Relaxed structures: Cr(110) on C-ended W2C(110) (ζ-Fe2N structure)

The metal film is strained to fit the substrate, and the learned potential PET-MAD placed it. DFT then relaxed the substrate's upper half and the film's two nearest planes, with the rest of the film rigid.

The substrate's slab alone (12 C and 24 W atoms), relaxed in r2SCAN+rVV10:
36
Lattice="0 -5.1952 0 7.6788 0 0 0 0 28.6639" pbc="T T F"
C 3.2 -4.058 5.501
C 7.039 -3.735 5.5
W 5.256 -4.722 5.757
W 1.415 -3.071 5.757
W 6.268 -2.126 6.526
W 2.428 -0.471 6.526
W 0.01 -4.768 7.279
W 3.85 -3.025 7.279
W 1.103 -2.272 8.242
W 4.942 -0.327 8.243
C 3.019 -1.313 8.284
C 6.859 -1.285 8.284
W 2.243 -4.761 9.183
W 6.082 -3.032 9.182
W 3.537 -2.176 10.085
W 7.377 -0.422 10.085
W 4.704 -4.753 11.029
C 2.792 -3.893 11.03
C 6.632 -3.9 11.03
W 0.864 -3.04 11.029
W 5.869 -2.195 12.014
C 0.124 -1.329 11.959
C 3.963 -1.269 11.959
W 2.03 -0.403 12.014
W 7.102 -4.774 12.895
W 3.263 -3.019 12.896
W 0.534 -2.229 13.842
W 4.374 -0.369 13.842
W 1.723 -4.731 14.611
W 5.562 -3.062 14.611
C 3.64 -3.89 14.906
C 7.479 -3.904 14.906
W 3.026 -2.02 15.45
W 6.866 -0.578 15.45
C 4.967 -1.386 15.754
C 1.128 -1.213 15.754

The strained film alone (24 Cr atoms), relaxed in r2SCAN+rVV10:
24
Lattice="0 -5.1952 0 7.6788 0 0 0 0 28.6639" pbc="T T F"
Cr 0.258 -4.454 18.023
Cr 5.377 -3.589 18.023
Cr 2.818 -2.723 18.023
Cr 0.258 -1.857 18.023
Cr 5.377 -0.991 18.023
Cr 2.818 -0.125 18.023
Cr 4.097 -4.454 20.077
Cr 1.538 -3.588 20.077
Cr 6.657 -2.723 20.077
Cr 4.097 -1.857 20.077
Cr 1.538 -0.991 20.077
Cr 6.657 -0.125 20.077
Cr 0.258 -4.454 22.143
Cr 5.377 -3.588 22.143
Cr 2.817 -2.723 22.143
Cr 0.258 -1.857 22.143
Cr 5.377 -0.991 22.143
Cr 2.817 -0.125 22.143
Cr 4.097 -4.454 24.225
Cr 1.538 -3.588 24.225
Cr 6.657 -2.723 24.225
Cr 4.097 -1.857 24.225
Cr 1.538 -0.991 24.225
Cr 6.657 -0.125 24.225
